Relaxed structures from a DFT study of O on Se's site in free-standing monolayer WSe2 (2H) under 2% biaxial compression

They can include metastable forms and reference structures, such as a clean host or a free molecule. Learned potentials proposed many of the starting structures, and made any amorphous part.

A slab (OSe71W36, charge +2), relaxed in r2SCAN+rVV10:
108
Lattice="19.3992 0 0 -9.6996 16.8002 0 0 0 19" pbc="T T F"
Se 0 1.864 7.67
Se 3.236 1.881 7.867
Se 6.469 1.871 7.925
Se 9.699 1.867 7.941
Se 12.933 1.873 7.924
Se 16.165 1.879 7.866
Se -1.63 4.666 7.869
Se 1.632 4.663 7.869
Se 4.857 4.667 7.919
Se 8.084 4.67 7.943
Se 11.318 4.668 7.943
Se 14.542 4.667 7.918
Se -3.233 7.464 7.924
Se -0.001 7.47 7.901
Se 3.236 7.466 7.925
Se 6.472 7.466 7.943
Se 9.699 7.463 7.949
Se 12.929 7.469 7.943
Se -4.854 10.261 7.94
Se -1.62 10.268 7.931
Se 1.623 10.266 7.931
Se 4.853 10.261 7.94
Se 8.082 10.265 7.942
Se 11.319 10.264 7.942
Se -6.471 13.066 7.923
Se -3.23 13.064 7.931
Se 0 13.064 7.934
Se 3.233 13.066 7.93
Se 6.474 13.064 7.922
Se 9.699 13.054 7.917
Se -8.087 15.856 7.866
Se -4.845 15.86 7.904
Se -1.616 15.87 7.931
Se 1.619 15.868 7.93
Se 4.845 15.861 7.906
Se 8.09 15.857 7.865
W 0.002 0.095 9.486
W -1.526 2.749 9.489
W 1.525 2.747 9.491
W 3.217 0.016 9.562
W 6.45 0.002 9.611
W 12.947 0.007 9.611
W 16.185 0.014 9.562
W 4.827 2.795 9.599
W 8.078 2.803 9.629
W 11.322 2.799 9.629
W 14.578 2.794 9.598
W 0.003 5.577 9.561
W 3.225 5.582 9.599
W 6.456 5.596 9.629
W 9.702 5.593 9.639
W 12.942 5.599 9.629
W 16.173 5.581 9.599
W -4.842 8.387 9.628
W -1.609 8.39 9.611
W 1.607 8.387 9.611
W 4.847 8.388 9.629
W 8.085 8.404 9.638
W 11.314 8.4 9.638
W -6.466 11.212 9.628
W -3.238 11.199 9.625
W 0.003 11.191 9.622
W 3.238 11.203 9.625
W 6.466 11.209 9.628
W 9.702 11.201 9.627
W -4.857 14.003 9.611
W -1.616 14.006 9.622
W 1.616 14.002 9.622
W 4.862 14.002 9.611
W 8.097 14.023 9.597
W 11.302 14.018 9.597
W 0.003 16.795 9.626
O -0.003 1.858 10.536
Se 3.129 1.875 11.245
Se 16.273 1.874 11.245
Se -1.574 4.576 11.241
Se 1.575 4.574 11.243
Se -8.138 15.949 11.241
Se 8.141 15.952 11.243
Se 6.436 1.866 11.304
Se 9.699 1.863 11.317
Se 12.967 1.869 11.304
Se 4.823 4.648 11.302
Se 14.575 4.648 11.301
Se 8.074 4.664 11.325
Se 11.329 4.661 11.324
Se -3.213 7.437 11.305
Se -0.001 7.421 11.287
Se 3.215 7.439 11.304
Se 6.462 7.461 11.324
Se 9.699 7.463 11.33
Se 12.94 7.463 11.324
Se -4.85 10.263 11.317
Se -1.617 10.255 11.309
Se 1.619 10.253 11.309
Se 4.849 10.264 11.317
Se 8.082 10.279 11.323
Se 11.32 10.276 11.323
Se -6.485 13.097 11.305
Se -3.24 13.074 11.31
Se 0 13.063 11.312
Se 3.243 13.077 11.31
Se 6.488 13.096 11.304
Se 9.699 13.093 11.3
Se -4.889 15.884 11.285
Se -1.63 15.874 11.311
Se 1.633 15.872 11.311
Se 4.888 15.885 11.283

A slab (OSe71W36, charge +1, net moment 1 μB), relaxed in r2SCAN+rVV10:
108
Lattice="19.3992 0 0 -9.6996 16.8002 0 0 0 19" pbc="T T F"
Se 0 1.865 7.666
Se 3.24 1.881 7.866
Se 6.47 1.87 7.926
Se 9.699 1.869 7.944
Se 12.932 1.872 7.926
Se 16.161 1.877 7.864
Se -1.629 4.667 7.865
Se 1.632 4.664 7.866
Se 4.859 4.671 7.919
Se 8.086 4.67 7.948
Se 11.315 4.668 7.948
Se 14.539 4.67 7.92
Se -3.236 7.465 7.925
Se -0.001 7.475 7.901
Se 3.238 7.467 7.926
Se 6.472 7.467 7.948
Se 12.93 7.469 7.947
Se -4.854 10.263 7.943
Se -1.618 10.269 7.933
Se 1.622 10.267 7.933
Se 4.853 10.263 7.944
Se 8.084 10.263 7.947
Se 11.317 10.262 7.948
Se -6.469 13.064 7.925
Se -3.231 13.063 7.934
Se -0.001 13.065 7.937
Se 3.234 13.065 7.933
Se 6.472 13.062 7.925
Se 9.699 13.054 7.919
Se -8.088 15.854 7.865
Se -4.842 15.86 7.902
Se -1.614 15.869 7.933
Se 1.616 15.867 7.933
Se 4.842 15.861 7.905
Se 8.091 15.855 7.864
Se 9.699 7.465 7.956
W 0.001 0.098 9.484
W -1.529 2.749 9.483
W 1.526 2.747 9.486
W 3.217 0.013 9.557
W 6.453 0 9.611
W 9.702 -0.002 9.628
W 12.944 0.005 9.611
W 16.186 0.011 9.558
W 4.828 2.799 9.597
W 8.076 2.801 9.632
W 11.323 2.797 9.631
W 14.577 2.797 9.596
W 0.003 5.578 9.557
W 3.222 5.581 9.596
W 6.459 5.595 9.632
W 9.702 5.596 9.644
W 12.939 5.598 9.631
W 16.176 5.579 9.596
W -4.842 8.391 9.631
W -1.612 8.39 9.61
W 1.611 8.387 9.611
W 4.848 8.391 9.631
W 8.082 8.403 9.644
W 11.316 8.399 9.643
W -6.469 11.211 9.631
W -3.236 11.198 9.627
W 0.003 11.194 9.624
W 3.235 11.202 9.627
W 6.468 11.207 9.631
W 9.702 11.204 9.631
W -4.856 14.007 9.611
W -1.618 14.004 9.624
W 1.618 14 9.624
W 4.861 14.005 9.611
W 8.095 14.022 9.596
W 11.304 14.018 9.596
O -0.004 1.863 10.531
Se 3.131 1.875 11.238
Se 16.271 1.873 11.238
Se -1.571 4.576 11.236
Se 1.572 4.573 11.237
Se -8.139 15.951 11.235
Se 8.142 15.952 11.238
Se 6.433 1.865 11.303
Se 9.699 1.864 11.319
Se 12.969 1.868 11.303
Se 4.822 4.65 11.3
Se 14.576 4.65 11.299
Se 8.074 4.662 11.327
Se 11.328 4.66 11.326
Se -3.213 7.435 11.303
Se -0.001 7.421 11.283
Se 3.215 7.437 11.302
Se 6.459 7.46 11.327
Se 9.699 7.465 11.334
Se 12.943 7.462 11.326
Se -4.85 10.266 11.318
Se -1.615 10.254 11.309
Se 1.618 10.251 11.31
Se 4.849 10.266 11.319
Se 8.083 10.279 11.327
Se 11.318 10.277 11.326
Se -6.484 13.099 11.303
Se -3.242 13.073 11.309
Se -0.001 13.065 11.313
Se 3.245 13.076 11.311
Se 6.487 13.096 11.303
Se 9.699 13.097 11.299
Se -4.889 15.887 11.283
Se -1.629 15.873 11.31
Se 1.631 15.871 11.311
Se 4.888 15.888 11.281

A slab (OSe71W36), relaxed in r2SCAN+rVV10:
108
Lattice="19.3992 0 0 -9.6996 16.8002 0 0 0 19" pbc="T T F"
Se 0.001 1.866 7.672
Se 3.239 1.878 7.869
Se 6.468 1.87 7.926
Se 9.7 1.87 7.942
Se 12.933 1.87 7.926
Se 16.162 1.878 7.869
Se -1.629 4.664 7.869
Se 1.63 4.664 7.869
Se 4.859 4.671 7.92
Se 8.086 4.668 7.945
Se 11.314 4.668 7.945
Se 14.541 4.671 7.92
Se -3.237 7.464 7.926
Se 0 7.474 7.904
Se 3.238 7.464 7.926
Se 6.47 7.467 7.945
Se 12.93 7.467 7.945
Se -4.853 10.264 7.942
Se -1.618 10.267 7.933
Se 1.619 10.267 7.933
Se 4.854 10.264 7.942
Se 8.084 10.263 7.945
Se 11.316 10.263 7.945
Se -6.469 13.063 7.926
Se -3.233 13.064 7.933
Se 0 13.066 7.935
Se 3.234 13.064 7.933
Se 6.47 13.063 7.926
Se 9.7 13.056 7.92
Se -8.09 15.855 7.869
Se -4.843 15.862 7.904
Se -1.614 15.868 7.933
Se 1.615 15.868 7.933
Se 4.844 15.862 7.904
Se 8.091 15.855 7.869
Se 9.7 7.466 7.952
W 0.001 0.1 9.489
W -1.529 2.749 9.489
W 1.53 2.749 9.489
W 3.215 0.01 9.56
W 6.455 0.002 9.61
W 9.7 0.001 9.625
W 12.945 0.002 9.61
W 16.185 0.01 9.56
W 4.827 2.8 9.597
W 8.076 2.798 9.628
W 11.325 2.798 9.628
W 14.574 2.8 9.597
W -3.222 5.578 9.597
W 0.001 5.578 9.56
W 3.223 5.579 9.597
W 6.462 5.596 9.628
W 9.7 5.598 9.638
W 12.939 5.596 9.628
W -4.844 8.393 9.628
W -1.613 8.388 9.61
W 1.614 8.388 9.61
W 4.845 8.393 9.628
W 8.082 8.4 9.639
W 11.318 8.4 9.638
W -6.469 11.207 9.628
W -3.234 11.199 9.625
W 0 11.196 9.622
W 3.235 11.199 9.625
W 6.47 11.207 9.628
W 9.7 11.206 9.628
W -8.095 14.019 9.597
W -4.858 14.008 9.61
W -1.619 14.001 9.622
W 1.62 14.001 9.622
W 4.859 14.008 9.61
W 8.096 14.019 9.597
O 0.001 1.866 10.534
Se 3.133 1.873 11.24
Se 16.267 1.873 11.24
Se -1.572 4.575 11.24
Se 1.573 4.575 11.24
Se -8.139 15.95 11.24
Se 8.14 15.949 11.24
Se 6.433 1.866 11.301
Se 9.7 1.865 11.315
Se 12.967 1.866 11.301
Se 4.825 4.652 11.299
Se 8.075 4.661 11.321
Se 11.325 4.661 11.321
Se 14.575 4.651 11.298
Se -3.216 7.437 11.301
Se 0 7.423 11.282
Se 3.217 7.437 11.301
Se 6.458 7.461 11.321
Se 9.7 7.466 11.328
Se 12.942 7.461 11.321
Se -4.849 10.266 11.315
Se -1.615 10.253 11.307
Se 1.616 10.253 11.307
Se 4.85 10.266 11.315
Se 8.083 10.276 11.321
Se 11.317 10.276 11.321
Se -6.483 13.095 11.301
Se -3.243 13.074 11.307
Se 0 13.066 11.31
Se 3.244 13.074 11.307
Se 6.484 13.095 11.301
Se 9.7 13.095 11.299
Se -4.886 15.887 11.282
Se -1.628 15.871 11.307
Se 1.629 15.871 11.307
Se 4.887 15.887 11.282

A slab (OSe71W36), relaxed in HSE06:
108
Lattice="19.3288 0 0 -9.6644 16.7392 0 0 0 19" pbc="T T F"
Se 0.001 1.86 7.678
Se 3.228 1.872 7.868
Se 6.445 1.864 7.926
Se 9.664 1.864 7.943
Se 12.885 1.864 7.926
Se 16.103 1.872 7.868
Se -1.624 4.648 7.869
Se 1.624 4.649 7.869
Se 4.842 4.656 7.92
Se 8.057 4.652 7.947
Se 11.273 4.652 7.947
Se 14.487 4.655 7.92
Se -3.226 7.438 7.927
Se 0 7.449 7.905
Se 3.226 7.439 7.927
Se 6.447 7.441 7.947
Se 12.883 7.441 7.947
Se -4.836 10.227 7.944
Se -1.613 10.231 7.934
Se 1.613 10.231 7.935
Se 4.836 10.228 7.944
Se 8.054 10.225 7.947
Se 11.275 10.226 7.947
Se -6.446 13.015 7.927
Se -3.221 13.016 7.934
Se 0 13.019 7.937
Se 3.221 13.017 7.934
Se 6.446 13.016 7.927
Se 9.664 13.007 7.92
Se -8.06 15.799 7.869
Se -4.824 15.804 7.904
Se -1.609 15.81 7.934
Se 1.608 15.81 7.934
Se 4.824 15.804 7.904
Se 8.063 15.798 7.869
Se 9.665 7.439 7.954
W 0.001 0.099 9.487
W -1.525 2.741 9.487
W 1.526 2.74 9.487
W 3.205 0.01 9.556
W 6.432 0.003 9.607
W 9.664 0.001 9.622
W 12.897 0.003 9.606
W 16.126 0.01 9.556
W 4.81 2.792 9.593
W 8.046 2.789 9.625
W 11.283 2.788 9.625
W 14.52 2.791 9.593
W -3.211 5.559 9.593
W 0 5.559 9.556
W 3.212 5.559 9.593
W 6.438 5.577 9.625
W 9.665 5.578 9.637
W 12.892 5.576 9.625
W -4.827 8.363 9.626
W -1.608 8.358 9.607
W 1.607 8.359 9.607
W 4.828 8.364 9.626
W 8.053 8.37 9.637
W 11.277 8.37 9.637
W -6.446 11.167 9.626
W -3.223 11.158 9.622
W 0 11.156 9.62
W 3.223 11.159 9.623
W 6.446 11.167 9.626
W 9.664 11.165 9.626
W -8.066 13.969 9.593
W -4.84 13.957 9.607
W -1.614 13.951 9.619
W 1.613 13.951 9.619
W 4.84 13.958 9.607
W 8.066 13.968 9.593
O 0.002 1.86 10.524
Se 3.125 1.867 11.231
Se 16.205 1.866 11.232
Se -1.568 4.562 11.232
Se 1.568 4.562 11.231
Se -8.107 15.891 11.231
Se 8.109 15.89 11.231
Se 6.409 1.86 11.293
Se 9.665 1.859 11.308
Se 12.92 1.86 11.292
Se 4.807 4.635 11.291
Se 8.045 4.645 11.315
Se 11.284 4.644 11.314
Se 14.522 4.634 11.29
Se -3.205 7.409 11.293
Se 0 7.397 11.275
Se 3.205 7.41 11.293
Se 6.434 7.435 11.315
Se 9.665 7.439 11.322
Se 12.895 7.434 11.315
Se -4.832 10.229 11.308
Se -1.61 10.216 11.3
Se 1.609 10.216 11.3
Se 4.832 10.23 11.309
Se 8.054 10.24 11.315
Se 11.275 10.24 11.315
Se -6.46 13.049 11.293
Se -3.232 13.027 11.3
Se 0 13.019 11.304
Se 3.232 13.028 11.3
Se 6.46 13.049 11.293
Se 9.664 13.048 11.291
Se -4.868 15.83 11.275
Se -1.623 15.815 11.3
Se 1.623 15.815 11.3
Se 4.869 15.83 11.274

A slab (OSe71W36, charge -1, net moment 1 μB), relaxed in r2SCAN+rVV10:
108
Lattice="19.3992 0 0 -9.6996 16.8002 0 0 0 19" pbc="T T F"
Se 0 1.867 7.667
Se 3.243 1.877 7.867
Se 6.469 1.873 7.926
Se 9.702 1.873 7.943
Se 12.932 1.872 7.926
Se 16.159 1.883 7.863
Se -1.635 4.663 7.861
Se 1.633 4.667 7.874
Se 4.868 4.67 7.917
Se 8.085 4.665 7.943
Se 14.546 4.67 7.909
Se -3.237 7.468 7.925
Se 0.003 7.477 7.901
Se 3.241 7.467 7.927
Se 6.472 7.473 7.946
Se 12.933 7.466 7.949
Se -4.847 10.262 7.941
Se -1.62 10.265 7.928
Se 1.621 10.269 7.938
Se 4.861 10.262 7.934
Se 8.08 10.259 7.943
Se -6.468 13.064 7.926
Se -3.232 13.069 7.933
Se 0 13.067 7.937
Se 3.236 13.061 7.935
Se 6.471 13.064 7.925
Se 9.703 13.056 7.918
Se -8.088 15.856 7.87
Se -4.835 15.86 7.893
Se -1.619 15.865 7.929
Se 1.615 15.87 7.942
Se 4.848 15.859 7.898
Se 8.089 15.851 7.862
Se 11.315 4.67 7.952
Se 9.7 7.467 7.956
Se 11.318 10.264 7.956
W -0.009 0.101 9.486
W -1.527 2.75 9.484
W 1.529 2.744 9.486
W 3.233 0.004 9.559
W 9.688 0.004 9.627
W 12.96 0.003 9.61
W 16.188 0.006 9.557
W 4.828 2.801 9.597
W 8.08 2.799 9.631
W 11.327 2.797 9.631
W 14.572 2.808 9.597
W -0.009 5.581 9.557
W 3.237 5.581 9.597
W 6.466 5.594 9.631
W 9.69 5.598 9.643
W 12.957 5.59 9.631
W 16.175 5.574 9.596
W -4.843 8.394 9.631
W -1.607 8.388 9.61
W 1.616 8.387 9.611
W 4.845 8.4 9.631
W 8.085 8.401 9.643
W 11.319 8.395 9.643
W -6.455 11.209 9.631
W -3.23 11.196 9.627
W -0.01 11.197 9.624
W 3.252 11.194 9.627
W 6.468 11.201 9.631
W 9.689 11.208 9.631
W -8.093 14.018 9.597
W -4.859 14.017 9.611
W -1.617 14.003 9.624
W 1.62 13.996 9.624
W 4.86 14.009 9.61
W 8.101 14.019 9.596
W -3.248 16.797 9.611
O -0.002 1.868 10.532
Se 3.134 1.872 11.237
Se 16.269 1.877 11.238
Se -1.576 4.571 11.241
Se 1.574 4.577 11.23
Se 8.139 15.947 11.242
Se -8.137 15.951 11.235
Se 6.432 1.868 11.303
Se 9.703 1.867 11.32
Se 12.97 1.867 11.302
Se 4.831 4.649 11.302
Se 14.584 4.649 11.309
Se 8.073 4.657 11.331
Se 11.328 4.662 11.321
Se -3.214 7.438 11.302
Se 0.003 7.424 11.283
Se 3.217 7.438 11.302
Se 6.459 7.466 11.327
Se 9.7 7.467 11.333
Se 12.946 7.459 11.324
Se -1.616 10.248 11.314
Se -4.842 10.265 11.321
Se 1.617 10.254 11.305
Se 4.856 10.265 11.327
Se 8.079 10.274 11.33
Se 11.318 10.279 11.317
Se -6.482 13.099 11.303
Se -3.243 13.079 11.31
Se 0 13.067 11.312
Se 3.248 13.073 11.308
Se 6.485 13.098 11.302
Se 9.702 13.099 11.301
Se -4.881 15.887 11.294
Se -1.634 15.869 11.314
Se 1.631 15.874 11.301
Se 4.895 15.886 11.286

A slab (OSe71W36, charge -2), relaxed in r2SCAN+rVV10:
108
Lattice="19.3992 0 0 -9.6996 16.8002 0 0 0 19" pbc="T T F"
Se 0 1.867 7.662
Se 3.248 1.875 7.863
Se 6.47 1.873 7.92
Se 9.705 1.874 7.938
Se 12.934 1.874 7.921
Se 16.158 1.886 7.858
Se -1.641 4.661 7.855
Se 1.638 4.668 7.878
Se 4.873 4.665 7.905
Se 8.082 4.663 7.936
Se 14.55 4.667 7.889
Se -3.237 7.469 7.918
Se 0.006 7.479 7.895
Se 3.243 7.469 7.921
Se 6.473 7.475 7.942
Se 12.936 7.463 7.945
Se -4.841 10.257 7.929
Se -1.623 10.262 7.92
Se 1.626 10.271 7.938
Se 4.866 10.258 7.916
Se 8.075 10.256 7.937
Se -6.465 13.066 7.921
Se -3.232 13.071 7.928
Se 0 13.067 7.932
Se 3.239 13.059 7.931
Se 6.471 13.064 7.918
Se 9.706 13.057 7.912
Se 8.086 15.848 7.855
Se -8.083 15.856 7.87
Se -4.831 15.857 7.87
Se -1.625 15.862 7.923
Se 1.62 15.872 7.946
Se 4.853 15.854 7.884
Se 11.32 4.671 7.952
Se 9.701 7.465 7.951
Se 11.322 10.265 7.96
W -0.015 0.103 9.481
W -1.525 2.748 9.479
W 1.528 2.736 9.481
W 9.68 0.007 9.623
W 12.981 0.001 9.606
W 16.181 0 9.552
W 4.831 2.803 9.593
W 8.086 2.798 9.627
W 11.328 2.794 9.627
W 14.572 2.82 9.593
W -0.016 5.585 9.552
W 3.257 5.581 9.594
W 6.462 5.587 9.627
W 9.683 5.599 9.639
W 12.982 5.582 9.627
W 16.162 5.567 9.592
W -4.84 8.396 9.627
W -1.602 8.388 9.605
W 1.617 8.384 9.606
W 4.844 8.411 9.627
W 8.089 8.4 9.639
W 11.318 8.387 9.639
W -6.435 11.208 9.627
W -3.233 11.189 9.623
W -0.017 11.198 9.619
W 3.275 11.186 9.623
W 6.458 11.194 9.626
W 9.682 11.212 9.626
W -8.091 14.015 9.593
W -4.86 14.031 9.606
W -1.613 14.001 9.619
W 1.62 13.989 9.619
W 4.862 14.013 9.606
W 8.105 14.017 9.591
W -6.442 16.796 9.556
W -3.262 16.788 9.606
O -0.002 1.868 10.53
Se 3.138 1.87 11.233
Se 16.269 1.879 11.234
Se -1.581 4.567 11.237
Se 1.579 4.579 11.218
Se 8.136 15.945 11.239
Se -8.131 15.951 11.228
Se 6.433 1.868 11.301
Se 9.705 1.868 11.317
Se 12.972 1.868 11.299
Se 4.836 4.644 11.306
Se 14.589 4.645 11.321
Se 8.069 4.654 11.33
Se 11.333 4.663 11.314
Se -3.212 7.439 11.301
Se 0.005 7.424 11.28
Se 3.219 7.44 11.3
Se 6.459 7.469 11.323
Se 9.701 7.466 11.33
Se 12.95 7.457 11.32
Se -1.619 10.245 11.313
Se -4.837 10.26 11.324
Se 1.621 10.255 11.297
Se 4.861 10.261 11.338
Se 8.074 10.272 11.328
Se 11.323 10.281 11.306
Se -6.48 13.102 11.3
Se -3.243 13.082 11.306
Se 0.001 13.066 11.309
Se 3.251 13.071 11.304
Se 6.486 13.099 11.3
Se 9.704 13.1 11.297
Se -4.878 15.884 11.307
Se -1.641 15.866 11.311
Se 1.635 15.876 11.288
Se 4.901 15.881 11.291

A slab (OSe71W36, charge -2), relaxed in r2SCAN+rVV10:
108
Lattice="19.3992 0 0 -9.6996 16.8002 0 0 0 19" pbc="T T F"
Se 0.001 1.862 7.659
Se 3.246 1.882 7.865
Se 6.473 1.87 7.917
Se 9.698 1.878 7.911
Se 12.929 1.869 7.918
Se 16.155 1.878 7.869
Se -1.626 4.674 7.863
Se 1.629 4.672 7.862
Se 4.855 4.677 7.905
Se 8.095 4.663 7.94
Se 11.306 4.662 7.942
Se 14.543 4.678 7.91
Se -3.234 7.464 7.918
Se -0.002 7.483 7.861
Se 3.236 7.463 7.918
Se 12.936 7.47 7.948
Se -4.859 10.268 7.931
Se -1.61 10.258 7.927
Se 1.612 10.257 7.929
Se 4.857 10.268 7.935
Se 8.088 10.269 7.945
Se 11.315 10.267 7.945
Se -6.47 13.059 7.917
Se -3.237 13.061 7.937
Se 0.001 13.062 7.931
Se 3.239 13.065 7.933
Se 6.472 13.059 7.917
Se 9.698 13.06 7.885
Se -8.097 15.843 7.859
Se 8.098 15.844 7.857
Se -4.838 15.866 7.891
Se -1.609 15.874 7.93
Se 1.613 15.872 7.93
Se 4.837 15.866 7.887
Se 6.465 7.467 7.952
Se 9.7 7.464 7.951
W 0 0.103 9.477
W -1.521 2.747 9.479
W 1.524 2.744 9.478
W 3.22 0.004 9.55
W 6.453 0.004 9.604
W 9.701 0.041 9.622
W 12.949 0.004 9.605
W 4.835 2.818 9.591
W 8.094 2.787 9.625
W 11.304 2.783 9.626
W 14.564 2.815 9.591
W -3.222 5.581 9.591
W 0.001 5.626 9.554
W 3.225 5.58 9.591
W 6.454 5.583 9.625
W 9.7 5.601 9.638
W 12.943 5.591 9.626
W -4.837 8.41 9.626
W -1.588 8.37 9.605
W 1.587 8.365 9.605
W 4.836 8.408 9.626
W 8.088 8.399 9.639
W 11.315 8.396 9.638
W -6.466 11.21 9.626
W -3.241 11.184 9.622
W 0 11.198 9.618
W 3.239 11.194 9.622
W 6.468 11.21 9.626
W 9.7 11.248 9.626
W -4.866 14.024 9.604
W -1.612 14 9.618
W 1.616 13.996 9.618
W 4.866 14.027 9.604
W 8.114 14.006 9.591
W 11.284 14.001 9.592
W 6.478 16.796 9.551
O 0.002 1.858 10.528
Se 3.138 1.876 11.227
Se 16.263 1.872 11.224
Se -1.567 4.582 11.231
Se 1.569 4.58 11.231
Se -8.147 15.944 11.23
Se 8.149 15.945 11.232
Se 6.434 1.864 11.299
Se 9.698 1.872 11.341
Se 12.968 1.864 11.3
Se 4.818 4.655 11.302
Se 8.082 4.654 11.322
Se 11.319 4.653 11.321
Se 14.58 4.656 11.298
Se -3.211 7.433 11.3
Se -0.002 7.427 11.314
Se 3.213 7.432 11.3
Se 6.451 7.459 11.312
Se 9.7 7.463 11.329
Se 12.95 7.463 11.316
Se -1.606 10.242 11.305
Se 1.608 10.242 11.303
Se -4.854 10.27 11.321
Se 4.852 10.271 11.317
Se 8.087 10.285 11.319
Se 11.316 10.282 11.319
Se -6.483 13.096 11.301
Se -3.249 13.074 11.294
Se 0.001 13.062 11.307
Se 3.251 13.077 11.299
Se 6.486 13.096 11.301
Se 9.698 13.105 11.323
Se -4.886 15.894 11.28
Se -1.625 15.879 11.301
Se 1.629 15.876 11.302
Se 4.885 15.893 11.285

A slab (OSe71W36), relaxed in rev-vdW-DF2:
108
Lattice="19.4298 0 0 -9.7149 16.8267 0 0 0 19" pbc="T T F"
Se 0 1.87 7.654
Se 3.246 1.882 7.849
Se 16.184 1.881 7.849
Se -1.633 4.675 7.849
Se 1.633 4.675 7.849
Se -8.102 15.879 7.849
Se 8.102 15.879 7.849
Se 6.479 1.874 7.908
Se 9.715 1.874 7.925
Se 12.951 1.874 7.908
Se 4.868 4.68 7.902
Se 8.099 4.676 7.929
Se 11.331 4.676 7.929
Se 14.562 4.68 7.902
Se -3.243 7.478 7.908
Se 0 7.489 7.886
Se 3.243 7.479 7.908
Se 6.48 7.48 7.929
Se 9.715 7.479 7.937
Se 12.949 7.48 7.929
Se -4.861 10.281 7.925
Se -1.621 10.285 7.916
Se 1.621 10.285 7.916
Se 4.861 10.281 7.925
Se 8.096 10.279 7.929
Se 11.334 10.279 7.929
Se -6.479 13.083 7.908
Se -3.238 13.084 7.916
Se 0 13.087 7.919
Se 3.238 13.084 7.916
Se 6.479 13.083 7.908
Se 9.715 13.076 7.902
Se -4.849 15.887 7.886
Se -1.617 15.893 7.916
Se 1.616 15.893 7.916
Se 4.849 15.887 7.886
W 0 0.098 9.486
W -1.534 2.755 9.486
W 1.534 2.755 9.486
W 3.221 0.01 9.557
W 6.465 0.003 9.609
W 9.715 0.001 9.625
W 12.964 0.003 9.609
W 16.209 0.01 9.557
W 4.835 2.805 9.595
W 8.088 2.803 9.629
W 11.342 2.803 9.628
W 14.595 2.805 9.595
W -3.228 5.589 9.595
W 0 5.589 9.557
W 3.228 5.589 9.595
W 6.471 5.606 9.628
W 9.715 5.607 9.64
W 12.958 5.606 9.628
W -4.853 8.407 9.628
W -1.616 8.402 9.609
W 1.616 8.402 9.609
W 4.853 8.407 9.629
W 8.095 8.414 9.64
W 11.335 8.414 9.64
W -6.479 11.225 9.629
W -3.239 11.217 9.625
W 0 11.215 9.622
W 3.239 11.217 9.625
W 6.479 11.225 9.629
W 9.715 11.224 9.628
W -8.107 14.041 9.595
W -4.865 14.03 9.609
W -1.622 14.024 9.622
W 1.622 14.024 9.622
W 4.865 14.03 9.609
W 8.107 14.041 9.595
O 0 1.87 10.539
Se 3.139 1.877 11.253
Se 6.442 1.87 11.317
Se 9.715 1.869 11.332
Se 12.988 1.87 11.316
Se 16.291 1.877 11.253
Se -1.576 4.585 11.253
Se 1.576 4.584 11.253
Se 4.832 4.659 11.314
Se 8.087 4.669 11.339
Se 11.343 4.669 11.339
Se 14.598 4.659 11.313
Se -3.221 7.449 11.316
Se 0 7.435 11.297
Se 3.221 7.449 11.317
Se 6.468 7.473 11.339
Se 9.715 7.479 11.346
Se 12.962 7.473 11.339
Se -4.857 10.283 11.332
Se -1.618 10.269 11.323
Se 1.618 10.27 11.323
Se 4.857 10.283 11.332
Se 8.096 10.294 11.339
Se 11.334 10.293 11.339
Se -6.494 13.117 11.317
Se -3.249 13.095 11.323
Se 0 13.087 11.327
Se 3.249 13.095 11.323
Se 6.494 13.117 11.316
Se 9.715 13.117 11.314
Se -4.895 15.914 11.297
Se -1.631 15.897 11.323
Se 1.632 15.897 11.323
Se 4.895 15.914 11.297
Se -8.152 15.974 11.253
Se 8.152 15.974 11.253
